Relaxed structures: Im-3m W(110) on Pca21 ZrO2(110)

11 cells of W(110) on 2 of ZrO2(110), with [1-13] along [001]; the film is strained by −1.3% and −2.9% in the plane and +1.8% along its normal. The learned potential PET-MAD placed the film on the substrate, for up to three pairs of terminations. DFT then relaxed up to 6 Å on each side of the interface, with the rest of the substrate held and the rest of the film rigid, and the same atoms of each slab alone.

The interface (O80W66Zr40), relaxed in r2SCAN+rVV10:
186
Lattice="5.0854 0 0 0 14.6202 0 0 0 44.8" pbc="T T F"
O 3.441 0.464 7.33
O 1.215 3.359 7.298
O 3.441 7.774 7.33
O 1.215 10.669 7.298
O 3.852 3.262 7.505
O 3.852 10.572 7.505
Zr 0.037 4.946 7.747
Zr 0.037 12.256 7.747
Zr 5.019 1.582 7.779
O 0.856 6.869 7.84
Zr 5.019 8.892 7.779
O 0.856 14.179 7.84
O 3.312 5.369 8.66
O 3.312 12.679 8.66
Zr 2.553 3.383 9.083
Zr 2.57 7.21 9.095
Zr 2.553 10.693 9.083
Zr 2.57 14.52 9.095
O 1.28 1.692 9.408
O 1.28 9.002 9.408
O 3.845 1.618 9.528
O 0.772 4.556 9.52
O 3.845 8.928 9.528
O 0.772 11.866 9.52
O 3.262 3.972 10.949
O 1.264 6.861 10.9
O 3.262 11.282 10.949
O 1.264 14.171 10.9
O 3.811 6.755 11.064
O 3.811 14.065 11.064
Zr 0.03 1.262 11.215
Zr 0.03 8.573 11.215
Zr 5.068 5.088 11.359
Zr 5.068 12.398 11.359
O 0.712 3.098 11.815
O 0.712 10.408 11.815
O 3.252 1.59 12.266
O 3.252 8.9 12.266
Zr 2.551 6.93 12.778
Zr 2.551 14.24 12.778
Zr 2.551 3.395 12.903
Zr 2.551 10.706 12.903
O 1.272 5.247 13.03
O 1.272 12.557 13.03
O 0.709 0.696 13.125
O 0.709 8.007 13.125
O 3.814 5.114 13.157
O 3.814 12.424 13.157
O 3.252 0.184 14.607
O 1.272 3.077 14.575
O 3.252 7.495 14.607
O 1.272 10.387 14.575
O 3.814 2.944 14.703
O 3.814 10.254 14.703
Zr 0.008 4.796 14.829
Zr 0.008 12.106 14.829
Zr 0.008 1.261 14.954
Zr 0.008 8.571 14.954
O 0.709 6.601 15.466
O 0.709 13.911 15.466
O 3.252 5.098 15.918
O 3.252 12.409 15.918
Zr 2.551 3.129 16.43
Zr 2.551 10.439 16.43
Zr 2.551 6.904 16.555
Zr 2.551 14.214 16.555
O 1.272 1.446 16.682
O 1.272 8.756 16.682
O 3.814 1.312 16.809
O 0.709 4.205 16.777
O 3.814 8.623 16.809
O 0.709 11.515 16.777
O 1.272 6.585 18.227
O 1.272 13.895 18.227
O 3.252 3.693 18.26
O 3.252 11.003 18.26
O 3.814 6.452 18.355
O 3.814 13.762 18.355
Zr 0.008 0.994 18.481
Zr 0.008 8.304 18.481
Zr 0.008 4.769 18.606
Zr 0.008 12.079 18.606
O 0.709 2.799 19.118
O 0.709 10.109 19.118
O 3.213 1.296 19.496
O 3.258 8.596 19.611
Zr 2.558 6.623 20.085
Zr 2.54 13.957 20.07
Zr 2.587 3.098 20.174
Zr 2.525 10.438 20.208
O 1.3 4.941 20.323
O 1.263 12.27 20.32
O 0.696 0.381 20.413
O 3.853 4.896 20.524
O 0.645 7.654 20.45
O 3.803 12.114 20.47
O 3.907 2.666 21.809
O 1.192 10.12 21.832
O 3.306 14.529 21.849
O 1.343 2.656 21.851
O 2.99 7.311 22.001
O 3.748 9.948 22.023
Zr 0.132 4.39 22.149
Zr 4.909 8.254 22.169
Zr 5.039 11.833 22.175
Zr 0.079 0.949 22.299
O 0.731 13.621 22.778
O 0.132 6.287 22.944
O 2.138 4.7 23.093
O 3.264 12.104 23.287
Zr 2.72 2.792 23.591
Zr 2.39 10.184 23.664
Zr 2.058 6.614 23.787
Zr 2.551 13.983 23.793
O 0.987 8.502 23.901
O 1.44 1.26 23.968
O 4.656 3.567 24.047
O 3.965 0.864 24.088
O 0.662 11.215 24.09
O 3.502 8.526 24.679
W 0.39 8.483 26.02
W 4.57 3.274 26.063
W 0.801 11.191 26.096
W 4.045 0.538 26.175
W 1.685 1.822 26.235
W 2.264 4.53 26.334
W 5.074 5.846 26.331
W 2.804 7.189 26.343
W 3.54 12.503 26.313
W 3.13 9.863 26.381
W 1.206 13.786 26.418
W 0.344 1.224 28.492
W 3.15 2.515 28.482
W 0.847 3.846 28.498
W 3.631 5.167 28.501
W 1.294 6.536 28.512
W 4.071 7.848 28.536
W 1.735 9.181 28.482
W 4.541 10.49 28.507
W 2.208 11.82 28.541
W 4.965 13.155 28.525
W 2.667 14.506 28.528
W 4.065 0.538 30.783
W 1.751 1.874 30.781
W 4.53 3.196 30.78
W 2.218 4.524 30.773
W 4.992 5.849 30.788
W 2.682 7.182 30.782
W 0.369 8.512 30.794
W 3.137 9.839 30.791
W 0.821 11.169 30.788
W 3.592 12.496 30.794
W 1.285 13.838 30.788
W 0.363 1.203 33.057
W 3.137 2.532 33.057
W 0.825 3.861 33.057
W 3.599 5.19 33.057
W 1.288 6.519 33.057
W 4.061 7.848 33.057
W 1.75 9.177 33.057
W 4.524 10.507 33.057
W 2.212 11.836 33.057
W 4.986 13.165 33.057
W 2.674 14.494 33.057
W 4.066 0.539 35.318
W 1.754 1.868 35.318
W 4.528 3.197 35.318
W 2.217 4.526 35.318
W 4.99 5.855 35.318
W 2.679 7.184 35.318
W 0.367 8.514 35.318
W 3.141 9.843 35.318
W 0.83 11.172 35.318
W 3.603 12.501 35.318
W 1.292 13.83 35.318
W 0.372 1.204 37.514
W 3.145 2.533 37.514
W 0.834 3.862 37.514
W 3.608 5.191 37.514
W 1.296 6.52 37.514
W 4.07 7.849 37.514
W 1.758 9.178 37.514
W 4.532 10.507 37.514
W 2.221 11.836 37.514
W 4.995 13.165 37.514
W 2.683 14.495 37.514

The strained slab of Im-3m W(110) alone (W66), relaxed in r2SCAN+rVV10:
66
Lattice="5.0854 0 0 0 14.6202 0 0 0 25.6" pbc="T T F"
W 4.061 0.578 7.18
W 1.75 1.907 7.18
W 4.524 3.236 7.18
W 2.212 4.566 7.18
W 4.986 5.895 7.18
W 2.675 7.224 7.18
W 0.363 8.553 7.18
W 3.137 9.882 7.179
W 0.826 11.211 7.18
W 3.599 12.54 7.18
W 1.288 13.869 7.18
W 0.361 1.242 9.385
W 3.135 2.571 9.385
W 0.824 3.9 9.385
W 3.598 5.229 9.385
W 1.286 6.558 9.385
W 4.06 7.887 9.385
W 1.748 9.216 9.385
W 4.522 10.545 9.385
W 2.211 11.875 9.385
W 4.984 13.204 9.385
W 2.673 14.533 9.385
W 4.059 0.577 11.671
W 1.747 1.907 11.671
W 4.521 3.236 11.671
W 2.21 4.565 11.671
W 4.984 5.894 11.671
W 2.672 7.223 11.671
W 0.361 8.552 11.671
W 3.134 9.881 11.671
W 0.823 11.21 11.671
W 3.597 12.539 11.671
W 1.285 13.868 11.671
W 0.36 1.242 13.938
W 3.134 2.571 13.938
W 0.822 3.9 13.938
W 3.596 5.229 13.938
W 1.284 6.559 13.938
W 4.058 7.888 13.938
W 1.747 9.217 13.938
W 4.521 10.546 13.938
W 2.209 11.875 13.938
W 4.983 13.204 13.938
W 2.671 14.533 13.938
W 4.063 0.578 16.2
W 1.751 1.907 16.2
W 4.525 3.236 16.2
W 2.213 4.566 16.2
W 4.987 5.895 16.2
W 2.676 7.224 16.2
W 0.364 8.553 16.2
W 3.138 9.882 16.2
W 0.827 11.211 16.2
W 3.6 12.54 16.2
W 1.289 13.869 16.2
W 0.369 1.243 18.395
W 3.142 2.572 18.395
W 0.831 3.901 18.395
W 3.605 5.23 18.395
W 1.293 6.559 18.395
W 4.067 7.888 18.395
W 1.755 9.217 18.395
W 4.529 10.547 18.395
W 2.218 11.876 18.395
W 4.992 13.205 18.395
W 2.68 14.534 18.395

The interface (O80W66Zr40), relaxed in r2SCAN+rVV10:
186
Lattice="5.0854 0 0 0 14.6202 0 0 0 44.8" pbc="T T F"
O 2.822 5.507 6.916
O 2.822 12.817 6.916
Zr 2.353 3.627 7.683
Zr 2.353 10.938 7.683
O 3.853 1.582 7.786
O 1.371 1.667 7.804
Zr 2.623 7.285 7.848
O 3.853 8.893 7.786
O 1.371 8.977 7.804
Zr 2.623 14.595 7.848
O 0.573 4.38 7.947
O 0.573 11.69 7.947
O 1.244 6.842 9.304
O 1.244 14.152 9.304
Zr 0.017 1.344 9.421
O 3.165 4.057 9.387
Zr 0.017 8.654 9.421
O 3.165 11.367 9.387
O 3.82 6.774 9.48
O 3.82 14.084 9.48
Zr 0.008 5.056 9.742
Zr 0.008 12.366 9.742
O 0.665 3.089 10.265
O 0.665 10.399 10.265
O 3.212 1.618 10.631
O 3.212 8.928 10.631
Zr 2.52 6.98 11.219
Zr 2.52 14.29 11.219
Zr 2.534 3.383 11.348
Zr 2.534 10.694 11.348
O 0.701 0.701 11.525
O 1.275 5.254 11.456
O 0.701 8.011 11.525
O 1.275 12.564 11.456
O 3.812 5.104 11.571
O 3.812 12.414 11.571
O 3.252 0.184 13.02
O 1.272 3.077 12.987
O 3.252 7.495 13.02
O 1.272 10.387 12.987
O 3.814 2.944 13.115
O 3.814 10.254 13.115
Zr 0.008 4.796 13.242
Zr 0.008 12.106 13.242
Zr 0.008 1.261 13.367
Zr 0.008 8.571 13.367
O 0.709 6.601 13.879
O 0.709 13.911 13.879
O 3.252 5.098 14.331
O 3.252 12.409 14.331
Zr 2.551 3.129 14.843
Zr 2.551 10.439 14.843
Zr 2.551 6.904 14.968
Zr 2.551 14.214 14.968
O 1.272 1.446 15.094
O 1.272 8.756 15.094
O 3.814 1.312 15.222
O 0.709 4.205 15.189
O 3.814 8.623 15.222
O 0.709 11.515 15.189
O 1.272 6.585 16.639
O 1.272 13.895 16.639
O 3.252 3.693 16.672
O 3.252 11.003 16.672
O 3.814 6.452 16.767
O 3.814 13.762 16.767
Zr 0.008 0.994 16.894
Zr 0.008 8.304 16.894
Zr 0.008 4.769 17.019
Zr 0.008 12.079 17.019
O 0.709 2.799 17.531
O 0.709 10.109 17.531
O 3.252 1.297 17.983
O 3.252 8.607 17.983
Zr 2.551 6.637 18.495
Zr 2.551 13.947 18.495
Zr 2.551 3.102 18.62
Zr 2.551 10.412 18.62
O 1.272 4.954 18.746
O 1.272 12.264 18.746
O 0.709 0.403 18.841
O 0.709 7.713 18.841
O 3.814 4.821 18.874
O 3.814 12.131 18.874
O 1.261 2.794 20.278
O 3.279 7.219 20.349
O 1.286 10.097 20.307
O 3.254 14.388 20.296
O 3.818 2.639 20.391
O 3.793 10.041 20.499
Zr 0.022 11.81 20.511
Zr 5.039 0.933 20.622
Zr 0.023 4.507 20.552
Zr 5.083 8.305 20.675
O 0.748 13.628 21.076
O 0.727 6.32 21.178
O 3.296 4.766 21.625
O 3.512 12.179 22.019
Zr 2.577 2.821 22.12
Zr 2.567 6.634 22.291
Zr 2.521 10.214 22.298
O 3.67 0.881 22.356
O 1.157 1.23 22.397
O 1.27 8.472 22.386
O 0.841 11.352 22.405
Zr 2.346 13.895 22.373
O 0.917 3.992 22.552
O 3.748 8.475 22.616
O 4.077 6.2 23.602
O 3.692 2.928 23.837
O 0.852 13.685 23.786
Zr 4.827 0.815 24.035
Zr 4.753 11.961 24.012
Zr 0.046 7.933 24.138
Zr 4.982 4.523 24.216
O 1.513 6.387 24.231
O 2.894 11.041 24.297
O 3.438 13.881 24.348
O 0.236 9.982 24.525
O 0.656 2.254 25.289
W 1.875 6.157 26.306
W 2.872 11.408 26.442
W 0.137 10.108 26.507
W 3.384 14.139 26.464
W 3.88 2.235 26.635
W 1.528 3.595 26.67
W 0.655 12.834 26.719
W 1.147 0.852 26.777
W 4.629 7.444 26.834
W 2.417 8.806 26.769
W 4.171 4.885 26.887
W 4.29 12.146 28.834
W 4.761 0.188 28.897
W 2.468 1.508 28.907
W 0.13 2.844 28.932
W 1.036 8.168 28.921
W 3.799 9.52 28.904
W 1.509 10.825 28.904
W 2.01 13.459 28.887
W 2.881 4.18 28.983
W 0.603 5.513 28.966
W 3.325 6.831 28.988
W 1.06 0.84 31.187
W 3.835 2.172 31.205
W 1.52 3.498 31.213
W 4.291 4.835 31.219
W 1.968 6.175 31.218
W 4.741 7.513 31.209
W 2.433 8.84 31.201
W 0.124 10.168 31.179
W 2.902 11.488 31.179
W 0.592 12.812 31.179
W 3.368 14.131 31.18
W 4.752 0.187 33.468
W 2.441 1.516 33.468
W 0.129 2.845 33.468
W 2.903 4.175 33.468
W 0.592 5.504 33.468
W 3.365 6.833 33.468
W 1.054 8.162 33.468
W 3.828 9.491 33.468
W 1.516 10.82 33.468
W 4.29 12.149 33.468
W 1.978 13.478 33.468
W 1.058 0.853 35.73
W 3.832 2.182 35.73
W 1.52 3.511 35.73
W 4.294 4.84 35.73
W 1.983 6.169 35.73
W 4.757 7.498 35.73
W 2.445 8.827 35.73
W 0.134 10.156 35.73
W 2.908 11.485 35.73
W 0.596 12.815 35.73
W 3.37 14.144 35.73
W 4.761 0.188 37.926
W 2.449 1.517 37.926
W 0.138 2.846 37.926
W 2.912 4.175 37.926
W 0.6 5.504 37.926
W 3.374 6.833 37.926
W 1.062 8.163 37.926
W 3.836 9.492 37.926
W 1.525 10.821 37.926
W 4.299 12.15 37.926
W 1.987 13.479 37.926
